Relaxed point defects in NaSrYWO6 (P21)

Each is one defect in a periodic cell, named by the atoms that it adds and removes. Nearby atoms may have rearranged, and its site needn't be the most stable one. Unless it was free, the lattice is the bulk crystal's, which may come from another functional.

O in place of one W atom (Na8O49Sr8W7Y8, charge +1, atomic moments summing to 0.9 μB), loosely relaxed in r2SCAN:
80
Lattice="-11.41 0 -0.0141 -5.7092 5.7643 8.1349 5.7092 5.7643 -8.1349" pbc="T T T"
O 4.007 5.743 -8.005
O -5.548 4.581 -6.477
W -7.079 5.751 -6.011
O 2.805 6.801 -5.761
O -2.383 4.044 -5.477
O -1.55 5.184 -5.531
O -1.215 5.585 -4.256
O -6.559 5.812 -4.234
Na 1.293 5.602 -4.109
Na -4.263 5.586 -3.998
O 0.906 3.132 -3.926
O -4.75 3.199 -3.934
O -4.63 8.708 -3.909
Na -1.378 2.773 -3.78
O 0.824 8.581 -3.826
O -8.428 3.948 -2.339
O -8.991 7.025 -2.295
O -3.31 7.017 -2.31
O -8.528 9.75 -2.313
W -4.394 2.887 -2.189
O -2.839 9.809 -2.196
W 1.395 2.951 -2.128
Y -7.155 5.788 -2.099
W -4.329 8.617 -2.058
O -2.809 3.908 -1.978
Y -1.486 5.79 -2.022
W 1.399 8.61 -2.031
O -5.893 1.795 -1.867
O -0.177 1.794 -1.776
O 0.246 4.479 -1.785
O -5.554 10.111 -1.705
O 0.186 10.097 -1.728
O -5.433 4.385 -1.597
O -0.117 7.448 -1.566
O -5.852 7.504 -1.643
O -9.771 2.975 -0.223
Sr -10.248 0.221 -0.128
O -3.855 8.517 -0.141
O -9.567 8.594 -0.116
Sr -4.171 11.449 -0.084
O -4.031 2.596 -0.015
Sr -7.183 3.04 -0.025
Sr -10.039 5.898 -0.016
Sr -4.322 5.931 0.031
Sr -1.367 8.877 0.034
O -7.842 0.472 0.088
Sr -1.333 3.051 0.072
O -7.526 5.61 0.122
Sr -7.029 8.925 0.111
O -1.784 5.639 0.172
O -5.16 1.907 0.699
O -8.4 1.173 1.271
O -5.46 10.237 1.479
O -5.976 7.226 1.636
O -11.618 1.482 1.707
O -11.682 7.268 1.693
O -11.236 4.581 1.751
O -5.548 4.599 1.77
Y -9.883 2.838 2.026
W -7.113 5.747 2.05
W -12.79 5.751 2.109
Y -9.97 8.63 2.07
Y -4.253 8.639 2.12
O -8.689 6.789 2.244
Y -4.156 2.943 2.31
O -8.103 4.098 2.311
O -2.341 4.084 2.323
O -2.968 6.733 2.318
O -2.388 9.897 2.267
O -12.374 5.862 3.924
O -6.716 5.869 3.884
Na -9.995 5.52 4.018
Na -12.679 2.969 4.143
Na -4.384 5.784 4.058
Na -12.857 8.58 4.063
Na -7.142 3.167 4.251
O -14.77 7.082 5.7
O -9.038 7.083 5.74
Y -7.194 5.832 6.024
Y -12.954 5.84 6.061

O in place of one W atom (Na8O49Sr8W7Y8, charge -1, atomic moments summing to 2.7 μB), loosely relaxed in r2SCAN:
80
Lattice="-11.41 0 -0.0141 -5.7092 5.7643 8.1349 5.7092 5.7643 -8.1349" pbc="T T T"
W -7.102 5.728 -6.072
O 2.794 6.831 -5.851
O -1.938 6.093 -5.503
O -3.215 6.658 -5.54
Na 0.904 5.834 -4.772
O -6.623 5.84 -4.264
O -1.315 6.363 -4.273
Na -7.057 2.938 -4.007
Na -7.153 8.426 -4.034
O -4.743 3.059 -3.904
Na -4.32 5.509 -3.854
O -4.775 8.78 -3.856
O 0.907 3.073 -3.849
O -2.684 3.979 -2.403
O -8.945 7.071 -2.351
O -2.724 9.684 -2.279
O -8.407 9.763 -2.296
O -8.402 3.907 -2.243
O -3.327 7.017 -2.199
W -4.237 2.918 -2.097
W 1.435 2.887 -2.069
Y -7.16 5.783 -2.104
Y -1.451 5.796 -2.082
W -9.94 8.66 -2.087
W -4.313 8.648 -2.047
O -5.744 1.764 -1.756
O -0.071 1.691 -1.678
O -5.372 4.447 -1.718
O -0.086 7.495 -1.728
O -5.393 10.202 -1.67
O 0.299 10.166 -1.658
O 0.278 4.38 -1.619
O -5.865 7.538 -1.65
O -3.791 2.89 -0.184
O -9.559 8.567 -0.159
O -7.503 0.197 -0.092
O -9.588 2.73 -0.117
O -3.894 8.563 -0.084
Sr -9.967 0.165 0.008
Sr -4.382 0.239 -0.002
Sr -7.073 2.953 0.022
Sr -1.312 3.05 0.003
Sr -10.004 5.976 -0.05
Sr -4.357 5.978 -0.013
Sr -1.384 8.873 -0.034
O -7.536 5.59 0.102
O -1.858 5.628 0.097
Sr -7.039 9.082 0.121
O -1.843 11.433 0.122
O -5.743 1.592 1.548
O -11.715 7.253 1.518
O -11.267 4.59 1.593
O -11.312 10.322 1.609
O -5.43 10.254 1.584
O -11.647 1.461 1.652
O -5.585 4.603 1.66
O -6.027 7.229 1.657
W -7.139 5.727 2.035
W -12.796 5.754 2.029
Y -9.98 2.916 2.122
Y -4.203 2.95 2.076
Y -9.947 8.631 2.099
O -8.762 6.674 2.242
Y -4.235 8.579 2.172
O -8.102 4.041 2.294
O -2.3 4.086 2.349
O -3.007 6.687 2.305
O -8.068 9.554 2.331
O -2.409 9.872 2.322
O -12.214 5.983 3.783
O -6.707 5.837 3.867
Na -7.038 2.966 4.09
Na -9.9 5.647 4.113
Na -4.35 5.572 4.146
Na -7.144 8.443 4.096
O -4.686 3.091 4.246
O -14.675 7.051 5.703
O -8.913 7.079 5.774
Y -12.81 5.826 5.903
Y -7.138 5.775 6.048

O in place of one W atom (Na8O49Sr8W7Y8, charge -3, atomic moments summing to 0.9 μB), loosely relaxed in r2SCAN:
80
Lattice="-11.41 0 -0.0141 -5.7092 5.7643 8.1349 5.7092 5.7643 -8.1349" pbc="T T T"
O 3.789 5.667 -7.987
W -7.108 5.713 -6.062
O 2.828 6.865 -5.827
O 3.328 4.105 -5.709
O -1.84 6.104 -5.551
O -3.026 6.848 -5.485
Na 0.963 5.916 -4.729
Na -1.296 3.433 -4.416
O -6.576 5.864 -4.261
O -1.292 6.015 -4.253
Na -1.287 8.486 -4.277
Na -4.197 5.408 -4.035
Na -7.128 8.352 -4.004
Na -7.129 2.842 -3.864
O -4.807 3.016 -3.886
O 0.898 3.005 -3.831
O -2.699 3.938 -2.463
O -8.958 7.039 -2.41
O -3.353 6.985 -2.272
O -2.687 9.649 -2.305
O -8.385 9.7 -2.343
O -8.449 3.955 -2.202
W 1.433 2.845 -2.062
W -4.245 2.891 -2.089
Y -7.132 5.774 -2.1
W -9.927 8.651 -2.091
Y -1.491 5.781 -2.023
W -4.298 8.646 -2.043
O -0.098 7.464 -1.759
O -5.781 1.783 -1.735
O -5.369 4.444 -1.707
O -0.015 1.619 -1.61
O 0.231 4.332 -1.625
O -5.873 7.571 -1.647
O -5.328 10.21 -1.638
O 0.318 10.166 -1.625
O -3.802 2.905 -0.174
O -9.568 8.503 -0.188
O -9.561 2.696 -0.109
Sr -9.965 5.928 -0.111
O -3.826 8.484 -0.119
Sr -1.371 8.9 -0.094
Sr -1.312 3 0.017
Sr -4.4 6.003 -0.022
Sr -9.868 0.09 0.101
Sr -7.064 2.86 0.113
O -1.951 5.511 0.097
O -7.495 5.599 0.105
Sr -4.546 0.28 0.164
Sr -7.069 9.243 0.243
O -11.771 7.201 1.361
O -11.228 4.596 1.533
O -11.383 10.278 1.56
O -11.604 1.424 1.651
O -5.553 4.704 1.715
O -6.092 7.31 1.694
O -5.399 10.22 1.744
O -5.716 1.743 1.773
W -12.799 5.73 2.034
Y -9.992 2.934 2.116
Y -4.173 3.039 2.113
W -7.149 5.765 2.055
Y -10.072 8.541 2.111
Y -4.213 8.631 2.149
O -8.803 6.668 2.223
O -8.487 9.818 2.192
O -8.109 4.07 2.278
O -3.018 6.612 2.312
O -2.155 4.03 2.412
O -12.147 6.058 3.733
O -6.753 5.836 3.885
Na -9.863 5.584 4.146
Na -4.421 5.666 4.149
O -10.487 3.065 4.274
O -4.717 3.14 4.265
O -14.623 7.095 5.604
O -8.971 7.035 5.839
Y -12.813 5.791 5.922
Y -7.157 5.784 6.061
O -13.223 5.902 7.928

O in place of one W atom (Na8O49Sr8W7Y8, charge -5, atomic moments summing to 0.9 μB), loosely relaxed in r2SCAN:
80
Lattice="-11.41 0 -0.0141 -5.7092 5.7643 8.1349 5.7092 5.7643 -8.1349" pbc="T T T"
O 3.783 5.693 -7.98
O -5.667 4.645 -6.493
W -7.143 5.851 -6.087
Na -1.411 6.044 -5.975
O 2.692 6.847 -5.784
O -3.416 6.879 -5.848
O 3.299 4.18 -5.702
O -2.989 4.191 -4.843
Na -1.014 3.45 -4.452
O -6.641 6.011 -4.262
Na 1.612 5.54 -4.146
Na -4.296 5.853 -4.1
Na -7.152 8.499 -4.067
O -0.542 5.625 -4.032
O -4.931 2.817 -3.791
O 1.058 2.939 -3.844
O -8.987 7.053 -2.372
O -8.44 4.031 -2.28
O -2.771 4.008 -2.276
O -3.304 7.058 -2.349
O -8.315 9.651 -2.278
Y -1.385 5.888 -2.247
O -2.692 9.744 -2.213
Y -7.126 5.857 -2.098
W -4.234 8.699 -2.067
W -9.966 2.902 -2.023
W -4.27 2.91 -2.04
W -9.95 8.706 -2.043
O -5.445 4.438 -1.684
O -5.777 1.746 -1.583
O -0.038 1.702 -1.607
O 0.285 4.363 -1.594
O -0.045 7.539 -1.603
O -5.797 7.555 -1.644
O -5.326 10.202 -1.594
O 0.338 10.229 -1.551
O -9.524 2.807 -0.127
O -3.839 2.945 -0.113
Sr -4.311 5.976 -0.059
O -3.779 8.477 -0.114
O -9.55 8.567 -0.116
Sr -1.395 3.157 -0.045
Sr -9.987 6.03 -0.033
Sr -1.341 8.924 -0.02
Sr -7.064 3.084 0.056
O -1.863 5.69 0.096
O -7.504 5.782 0.092
Sr -7.016 9.041 0.055
Sr -9.825 0.215 0.165
Sr -4.528 0.296 0.179
O -5.804 1.812 1.5
O -11.288 4.661 1.525
O -11.828 1.614 1.624
O -11.763 7.321 1.577
O -5.579 4.758 1.685
O -6.017 7.364 1.681
O -5.461 10.189 1.688
O -8.348 10.024 1.895
W -12.813 5.736 2.024
W -7.127 5.85 2.083
Y -4.167 8.647 2.098
Y -9.929 2.937 2.173
Y -4.334 2.977 2.197
O -8.175 4.292 2.201
Y -10.07 8.68 2.181
O -2.3 4.086 2.31
O -3.025 6.682 2.332
O -8.726 6.886 2.269
O -12.242 5.921 3.794
O -6.698 5.957 3.897
Na -9.93 5.845 4.12
Na -4.356 5.789 4.126
Na -12.944 8.546 4.195
O -10.513 3.138 4.304
O -4.683 3.266 4.347
O -14.593 7.094 5.755
O -8.934 7.074 5.901
Y -12.805 5.801 6.004
Y -7.12 5.818 6.059
O -13.213 5.697 8.005

Na in place of one O atom (Na9O47Sr8W8Y8, charge +1), loosely relaxed in r2SCAN:
80
Lattice="-11.41 0 -0.0141 -5.7092 5.7643 8.1349 5.7092 5.7643 -8.1349" pbc="T T T"
O 0.144 4.626 -6.476
W 4.281 5.723 -6.124
W -1.363 5.779 -6.085
O -2.366 4.155 -5.852
O -2.982 6.8 -5.901
O 2.689 6.764 -5.925
O -6.73 5.852 -4.296
O -0.92 5.951 -4.286
Na -7.971 7.866 -4.16
Na 1.394 5.583 -4.12
Na -7.025 2.985 -4.016
Na -4.332 5.895 -4.034
O -4.679 2.963 -3.903
O 0.939 3.092 -3.865
O -4.629 8.585 -3.897
O 1.04 8.727 -3.899
O -8.35 9.692 -2.389
O -8.408 3.92 -2.268
O -2.672 3.962 -2.292
O -8.944 7.02 -2.319
O -2.658 9.682 -2.28
O -3.208 7.021 -2.219
W -4.226 2.921 -2.086
W 1.403 2.918 -2.068
Y -7.111 5.781 -2.094
Y -1.385 5.806 -2.134
W -4.22 8.646 -2.061
W -9.956 8.682 -2.08
O -5.407 10.167 -1.841
O -5.763 1.759 -1.663
O -0.115 1.765 -1.668
O -5.377 4.407 -1.716
O -5.757 7.478 -1.68
O -0.049 7.52 -1.671
O 0.348 10.193 -1.714
O 0.306 4.433 -1.628
O -9.519 8.611 -0.163
O -3.828 2.832 -0.145
O -9.638 2.859 -0.099
O -3.892 8.616 -0.12
Sr -7.033 8.881 -0.056
Sr -10.018 0.23 -0.023
Sr -4.309 0.208 -0.05
Sr -7.103 3.11 -0.011
Sr -9.968 5.981 -0.044
Sr -4.306 5.968 -0.023
Sr -1.368 8.857 -0.035
Sr -1.361 3.126 0.054
O -7.521 5.677 0.085
O -1.745 5.709 0.141
O -7.505 11.447 0.082
O -1.811 11.411 0.08
O -5.995 1.532 1.607
O -5.646 4.591 1.607
O -11.556 7.208 1.585
O -6.014 7.296 1.607
O -11.311 10.348 1.612
O -11.709 1.489 1.658
Y -4.253 2.97 2.038
W -7.116 5.791 2.043
W -1.441 5.923 2.047
Y -9.906 2.851 2.101
Y -4.265 8.61 2.126
Y -9.9 8.724 2.077
O -3.23 6.607 2.249
O -8.666 6.854 2.249
O -8.187 4.19 2.278
O -2.414 9.849 2.273
O -2.42 4.125 2.424
O -6.616 5.882 3.838
O -12.351 6.088 3.845
Na -7.059 2.892 4.029
Na -9.988 6.064 4.022
Na -12.208 3.909 4.125
Na -4.234 5.545 4.082
Na -7.132 8.577 4.061
O -8.936 7.051 5.826
O -14.724 7.047 5.862
Y -7.123 5.813 5.986
Y -12.869 5.909 6.049

Na in place of one O atom (Na9O47Sr8W8Y8, charge +3), loosely relaxed in r2SCAN:
80
Lattice="-11.41 0 -0.0141 -5.7092 5.7643 8.1349 5.7092 5.7643 -8.1349" pbc="T T T"
O -1.802 5.706 -8.031
O 0.139 4.655 -6.498
W -1.393 5.74 -6.075
W 4.297 5.718 -6.146
O 2.711 6.799 -5.974
O -3.013 6.739 -5.857
O -6.721 5.867 -4.326
O -0.935 5.894 -4.284
Na -7.973 7.853 -4.205
Na 1.386 5.627 -4.106
Na -7.054 3.064 -3.976
Na -4.328 5.847 -3.973
O -4.697 2.889 -3.921
O 0.954 3.139 -3.86
O -4.563 8.672 -3.897
O -2.69 3.963 -2.328
O -8.944 7.033 -2.339
O -8.338 9.713 -2.337
O -8.443 3.989 -2.23
O -3.227 7.014 -2.193
O -2.619 9.66 -2.249
W -4.248 2.94 -2.105
W 1.396 2.948 -2.067
Y -7.105 5.816 -2.136
Y -1.406 5.803 -2.137
W -9.949 8.696 -2.09
W -4.196 8.658 -2.046
O -5.383 4.436 -1.788
O -5.374 10.184 -1.797
O 0.353 10.2 -1.761
O -0.079 1.724 -1.741
O -5.767 1.778 -1.663
O -5.77 7.525 -1.736
O -0.052 7.526 -1.727
O 0.252 4.415 -1.59
O -9.556 8.59 -0.173
Sr -4.307 0.221 -0.066
O -9.687 2.891 -0.076
O -3.875 2.902 -0.143
Sr -1.412 2.967 -0.084
Sr -9.896 5.986 -0.137
Sr -4.403 5.982 -0.068
O -3.887 8.59 -0.103
Sr -7.049 8.872 -0.063
Sr -1.36 8.864 -0.059
Sr -10.028 0.208 -0.046
Sr -7.131 3.13 -0.035
O -7.449 5.718 0.063
O -1.804 11.423 0.063
O -1.837 5.608 0.206
O -11.674 1.457 1.616
O -6.027 1.557 1.649
O -5.613 4.614 1.649
O -11.612 7.044 1.584
O -11.327 10.307 1.584
O -6.009 7.306 1.654
Y -4.351 2.891 2.005
W -7.13 5.793 2.035
Y -9.863 2.742 2.12
W -1.594 5.883 2.089
Y -9.924 8.691 2.068
Y -4.307 8.711 2.114
O -8.184 4.174 2.205
O -8.713 6.806 2.2
O -1.797 4.032 2.304
O -8.082 9.882 2.258
O -2.417 9.858 2.262
O -3.172 6.693 2.369
O -6.683 5.877 3.836
O -12.334 5.975 3.839
Na -7.023 2.953 4.037
Na -9.995 6.123 4.108
Na -7.116 8.595 4.071
O -4.561 3.023 4.193
Na -4.397 5.691 4.266
Na -12.191 3.83 4.371
O -14.675 7.111 5.88
O -8.92 7.08 5.893
Y -7.15 5.799 5.98
Y -12.861 5.931 6.078

Na in place of one O atom (Na9O47Sr8W8Y8, charge +2, atomic moments summing to 0.5 μB), loosely relaxed in r2SCAN:
80
Lattice="-11.41 0 -0.0141 -5.7092 5.7643 8.1349 5.7092 5.7643 -8.1349" pbc="T T T"
O -1.796 5.705 -8.049
O 0.134 4.651 -6.493
W 4.291 5.744 -6.134
W -1.39 5.775 -6.083
O 2.692 6.791 -5.955
O -2.998 6.789 -5.889
O -6.738 5.889 -4.307
O -0.945 5.918 -4.283
Na -8.035 7.844 -4.168
Na 1.377 5.597 -4.102
Na -7.058 3.022 -4.032
Na -4.33 5.907 -4.024
O -4.709 2.923 -3.91
O 0.954 3.117 -3.872
O -4.543 8.628 -3.904
O 1.08 8.755 -3.911
O -8.346 9.681 -2.35
O -8.404 3.942 -2.268
O -2.682 3.952 -2.322
O -8.965 7.011 -2.314
O -2.629 9.681 -2.251
O -3.207 7.018 -2.191
W -4.242 2.929 -2.101
W 1.421 2.925 -2.078
Y -7.113 5.8 -2.111
Y -1.393 5.787 -2.123
W -4.195 8.656 -2.054
W 1.443 8.68 -2.057
O -5.386 10.17 -1.823
O -0.078 1.74 -1.701
O -5.767 1.759 -1.673
O -5.38 4.423 -1.744
O -5.761 7.507 -1.722
O -0.065 7.52 -1.685
O 0.35 10.195 -1.725
O 0.301 4.414 -1.614
O -9.552 8.592 -0.155
Sr -4.309 0.223 -0.059
O -9.611 2.842 -0.113
O -3.862 2.863 -0.145
Sr -4.345 5.989 -0.053
O -3.887 8.612 -0.113
Sr -7.052 8.879 -0.062
Sr -10.018 0.223 -0.033
Sr -1.383 3.033 -0.024
Sr -7.087 3.126 -0.027
Sr -9.968 5.981 -0.046
Sr -1.368 8.869 -0.029
O -7.491 5.706 0.08
O -1.796 11.45 0.072
O -1.791 5.596 0.168
O -11.687 1.503 1.648
O -6.008 1.557 1.643
O -5.595 4.638 1.639
O -11.657 7.169 1.616
O -6.007 7.315 1.628
O -11.316 10.349 1.613
Y -4.293 2.948 2.023
W -7.119 5.804 2.039
Y -9.882 2.841 2.085
W -1.512 5.833 2.076
Y -9.928 8.705 2.079
Y -4.294 8.695 2.108
O -8.138 4.175 2.242
O -8.698 6.825 2.231
O -3.116 6.723 2.259
O -8.093 9.913 2.259
O -2.419 9.881 2.259
O -2.223 4.066 2.396
O -12.304 5.921 3.833
O -6.646 5.911 3.838
Na -7.048 2.875 4.042
Na -9.975 6.051 4.075
Na -7.119 8.594 4.054
Na -4.331 5.632 4.165
Na -12.193 3.779 4.282
O -14.692 7.063 5.814
O -8.927 7.066 5.861
Y -7.128 5.812 5.982
Y -12.862 5.906 6.054

Na in place of one Y atom (Na9O48Sr8W8Y7, charge -2), loosely relaxed in r2SCAN:
80
Lattice="-11.41 0 -0.0141 -5.7092 5.7643 8.1349 5.7092 5.7643 -8.1349" pbc="T T T"
O -1.828 5.686 -8.026
O -5.602 4.617 -6.516
O 0.089 4.593 -6.48
W -7.124 5.779 -6.096
W -1.416 5.779 -6.036
O -2.446 4.154 -5.799
O -3.006 6.81 -5.845
O 2.701 6.785 -5.836
O -6.605 5.916 -4.304
O -0.94 5.928 -4.293
Na -1.379 2.993 -3.99
Na -4.142 5.608 -4.015
Na -7.142 8.577 -4.011
O -4.777 3.044 -3.882
O 0.962 3.037 -3.888
Na 1.318 5.679 -3.944
Na -1.45 8.325 -3.939
O -8.945 7.053 -2.363
O -3.334 7.062 -2.364
O -8.366 3.899 -2.335
O -2.721 3.885 -2.275
O -8.414 9.71 -2.281
O -2.703 9.7 -2.297
W -4.26 2.899 -2.088
W 1.436 2.914 -2.075
Y -7.135 5.787 -2.141
Na -1.44 5.787 -2.107
W -4.267 8.631 -2.105
W 1.389 8.653 -2.079
O -5.795 1.724 -1.651
O -0.107 1.746 -1.697
O -5.403 4.405 -1.653
O -5.837 7.507 -1.687
O -0.048 7.541 -1.652
O 0.308 10.21 -1.676
O 0.387 4.386 -1.637
O -5.413 10.167 -1.643
O -9.55 2.762 -0.126
O -3.854 2.79 -0.111
Sr -1.365 3.199 -0.085
Sr -4.279 5.979 -0.067
O -3.866 8.547 -0.126
O -9.569 8.586 -0.119
Sr -10.006 0.216 -0.038
Sr -4.341 0.211 -0.019
Sr -7.078 3.083 -0.018
Sr -10.095 6.018 -0.048
Sr -1.385 8.847 -0.028
Sr -7.089 8.886 -0.028
O -7.576 5.651 0.086
O -1.846 11.429 0.096
O -1.846 5.693 0.207
O -11.74 1.538 1.588
O -5.996 1.524 1.632
O -5.6 4.613 1.611
O -6.007 7.271 1.596
O -11.295 4.625 1.662
O -11.723 7.313 1.66
W -12.857 5.771 2.05
W -7.133 5.764 2.039
Y -9.978 2.907 2.09
Y -4.265 2.907 2.1
Y -9.976 8.675 2.096
Y -4.27 8.667 2.092
O -8.713 6.792 2.249
O -8.121 4.133 2.321
O -2.421 9.902 2.292
O -2.425 4.137 2.38
O -3.015 6.81 2.353
O -6.64 5.929 3.834
O -12.333 5.94 3.87
Na -10.014 5.642 4.05
Na -12.842 8.479 4.025
Na -4.274 5.667 4.106
O -4.776 3.046 4.248
O -10.489 3.086 4.239
O -14.684 7.016 5.808
O -9.004 7.006 5.791
Y -12.84 5.787 6.011
Y -7.15 5.805 5.995

Na in place of one W atom (Na9O48Sr8W7Y8, charge -5), loosely relaxed in r2SCAN:
80
Lattice="-11.41 0 -0.0141 -5.7092 5.7643 8.1349 5.7092 5.7643 -8.1349" pbc="T T T"
O 3.791 5.678 -7.985
Na -1.415 5.784 -6.131
W -7.123 5.77 -6.049
O 2.73 6.806 -5.772
O -3.242 6.968 -5.849
O 3.317 4.113 -5.728
Na -1.391 7.979 -4.609
Na 1.207 5.639 -4.397
Na -1.254 3.561 -4.303
Na -3.862 5.507 -4.294
O -6.596 5.926 -4.255
O -0.942 5.834 -4.012
Na -7.143 8.403 -4.005
O -4.811 3.063 -3.855
O 0.936 3.054 -3.846
O -2.722 3.943 -2.351
O -8.979 7.033 -2.368
O -3.374 7.019 -2.366
O -8.421 9.683 -2.406
O -8.424 3.963 -2.267
O -2.721 9.708 -2.233
W -4.266 2.908 -2.064
Y -7.13 5.79 -2.101
Y -1.448 5.85 -2.097
W 1.424 8.662 -2.059
W 1.424 2.888 -2.047
W -4.289 8.654 -2.042
O -5.801 1.761 -1.722
O -0.059 1.689 -1.634
O -5.423 4.407 -1.619
O 0.267 4.37 -1.597
O -0.091 7.525 -1.589
O -5.87 7.554 -1.625
O -5.365 10.189 -1.607
O 0.333 10.211 -1.609
O -9.556 8.533 -0.166
O -9.586 2.792 -0.143
O -3.81 2.878 -0.139
Sr -9.988 5.977 -0.062
O -3.798 8.438 -0.124
Sr -1.353 3.099 -0.017
Sr -4.4 5.984 -0.002
Sr -1.372 8.946 -0.02
Sr -4.502 0.276 0.123
Sr -7.108 2.93 0.074
O -7.517 5.617 0.114
Sr -9.841 0.187 0.206
O -1.999 5.561 0.167
Sr -7.084 9.101 0.183
O -11.314 4.64 1.506
O -11.805 7.26 1.451
O -11.787 1.537 1.634
O -5.795 1.751 1.617
O -5.374 10.212 1.63
O -11.361 10.353 1.625
O -5.552 4.692 1.735
O -6.06 7.282 1.665
W -12.827 5.737 2.04
W -7.148 5.759 2.089
Y -10.02 8.588 2.137
Y -4.227 8.627 2.134
Y -9.995 2.912 2.17
Y -4.238 2.955 2.15
O -8.372 9.719 2.198
O -8.092 4.106 2.313
O -8.806 6.666 2.251
O -3.044 6.657 2.372
O -2.256 4.06 2.454
O -12.174 6.032 3.774
O -6.715 5.905 3.9
Na -4.374 5.648 4.12
Na -9.909 5.597 4.171
Na -12.856 8.539 4.203
O -10.53 3.148 4.307
O -4.834 3.056 4.295
O -14.647 7.09 5.661
O -8.988 7.037 5.844
Y -12.839 5.768 5.932
Y -7.146 5.806 6.064
O -13.239 5.77 7.937

Na in place of one W atom (Na9O48Sr8W7Y8, charge -4, atomic moments summing to 0.9 μB), loosely relaxed in r2SCAN:
80
Lattice="-11.41 0 -0.0141 -5.7092 5.7643 8.1349 5.7092 5.7643 -8.1349" pbc="T T T"
O 3.773 5.667 -7.992
W -7.133 5.76 -6.06
Na -1.374 5.83 -6.143
O 2.729 6.804 -5.787
O -3.274 6.877 -5.783
O 3.313 4.108 -5.721
Na -1.361 8.057 -4.547
Na 1.248 5.652 -4.358
Na -1.261 3.538 -4.299
O -6.6 5.917 -4.268
Na -3.982 5.497 -4.164
O -0.923 5.831 -4.014
Na -7.147 8.395 -4.005
Na -7.148 2.784 -3.921
O -4.808 3.046 -3.87
O 0.939 3.042 -3.835
O -2.726 3.951 -2.371
O -8.984 7.029 -2.38
O -8.417 9.679 -2.397
O -8.433 3.964 -2.25
O -3.35 7.024 -2.338
O -2.715 9.693 -2.268
W -4.265 2.903 -2.072
Y -7.133 5.792 -2.109
Y -1.431 5.834 -2.081
W -4.287 8.658 -2.055
W 1.431 8.658 -2.061
W 1.429 2.873 -2.043
O -5.796 1.763 -1.726
O -0.048 1.668 -1.625
O 0.266 4.346 -1.573
O -5.42 4.412 -1.646
O -0.077 7.514 -1.584
O -5.867 7.557 -1.644
O -5.352 10.192 -1.607
O 0.325 10.198 -1.607
O -3.815 2.887 -0.151
O -9.529 8.542 -0.158
O -9.564 2.748 -0.128
Sr -9.973 5.97 -0.065
O -3.822 8.456 -0.121
Sr -7.08 2.97 0.048
Sr -1.359 3.08 -0.021
Sr -4.391 5.987 -0.019
Sr -1.391 8.933 -0.034
Sr -9.873 0.161 0.129
Sr -4.507 0.294 0.132
O -7.509 5.625 0.11
Sr -7.057 9.106 0.145
O -1.971 5.557 0.162
O -11.283 4.615 1.534
O -11.794 7.251 1.453
O -11.773 1.517 1.624
O -5.805 1.783 1.62
O -11.38 10.337 1.598
O -5.559 4.709 1.73
O -6.073 7.305 1.669
O -5.393 10.212 1.679
W -12.824 5.727 2.045
Y -10.01 2.896 2.141
Y -4.241 2.962 2.145
W -7.143 5.767 2.081
Y -10.069 8.58 2.118
Y -4.222 8.614 2.139
O -8.787 6.72 2.238
O -8.443 9.868 2.229
O -8.12 4.116 2.306
O -2.247 4.056 2.442
O -3.031 6.653 2.368
O -12.166 6.023 3.764
O -6.723 5.909 3.892
Na -9.888 5.603 4.139
Na -4.38 5.645 4.142
O -10.524 3.129 4.29
O -4.824 3.074 4.301
O -14.641 7.087 5.658
O -8.985 7.04 5.844
Y -12.833 5.77 5.931
Y -7.152 5.801 6.059
O -13.245 5.76 7.934

Sr in place of one O atom (Na8O47Sr9W8Y8, charge +2), loosely relaxed in r2SCAN:
80
Lattice="-11.41 0 -0.0141 -5.7092 5.7643 8.1349 5.7092 5.7643 -8.1349" pbc="T T T"
O 0.151 4.658 -6.574
W -1.439 5.558 -6.213
W 4.281 5.75 -6.114
O -2.99 6.881 -6.035
O 2.672 6.721 -5.9
O -2.629 4.307 -5.433
O -6.582 5.967 -4.363
O -0.896 5.928 -4.344
Na -4.152 5.635 -4.182
Na 1.421 5.701 -4.094
Na -1.475 2.917 -3.897
O 0.918 3.021 -3.926
O -4.815 3.052 -3.866
O 0.866 8.6 -3.846
O -2.908 7.391 -2.516
Na -1.245 8.835 -2.483
O -8.381 3.918 -2.369
O -8.419 9.695 -2.408
O -8.872 7.039 -2.313
O -2.82 4.098 -2.245
Y -7.082 5.731 -2.245
Y -1.359 5.784 -2.185
W -4.315 2.909 -2.086
W 1.443 2.903 -2.135
W -4.297 8.686 -2.14
W -9.891 8.614 -2.044
O -5.622 7.35 -1.789
O -5.768 1.656 -1.712
O -0.104 1.778 -1.741
O 0.338 4.426 -1.723
O -5.556 10.053 -1.679
O 0.307 10.129 -1.703
O -5.468 4.356 -1.593
O 0.017 7.431 -1.511
O -9.61 2.796 -0.227
O -3.889 8.531 -0.173
Sr -10.061 0.194 -0.073
O -3.924 2.742 -0.098
Sr -7.134 3.078 -0.146
Sr -1.429 3.136 -0.114
O -9.472 8.613 -0.135
Sr -7.004 8.642 -0.135
O -7.428 5.773 0.04
Sr -9.957 5.909 -0.006
Sr -4.318 5.872 0.012
O -1.845 5.742 0.09
O -7.54 11.338 0.073
O -1.79 11.363 0.071
Sr -1.403 8.761 0.235
O -11.795 1.514 1.495
O -11.4 4.56 1.518
O -11.314 10.344 1.627
O -5.767 4.343 1.689
O -11.616 7.236 1.684
O -5.904 7.167 1.676
Y -10.118 2.846 1.979
O -8.384 4.257 2.041
W -12.805 5.764 2.012
W -7.143 5.763 2.006
Y -4.143 2.86 2.102
Y -9.956 8.688 2.139
Y -4.254 8.661 2.095
O -2.486 4.167 2.298
O -8.606 6.889 2.285
O -2.927 6.867 2.258
O -2.423 9.877 2.307
Sr -7.173 2.554 3.269
O -6.713 5.62 3.823
O -12.317 5.812 3.816
Na -12.78 2.886 4.033
Na -4.287 5.683 4.036
Na -12.858 8.475 4.007
Na -9.893 5.637 4.052
O -10.446 3.046 4.184
O -14.676 7.031 5.747
O -8.851 7.196 5.779
O -8.68 4.295 5.875
Y -12.856 5.778 5.941
Y -7.099 5.886 6.007
Sr -9.929 5.867 7.939
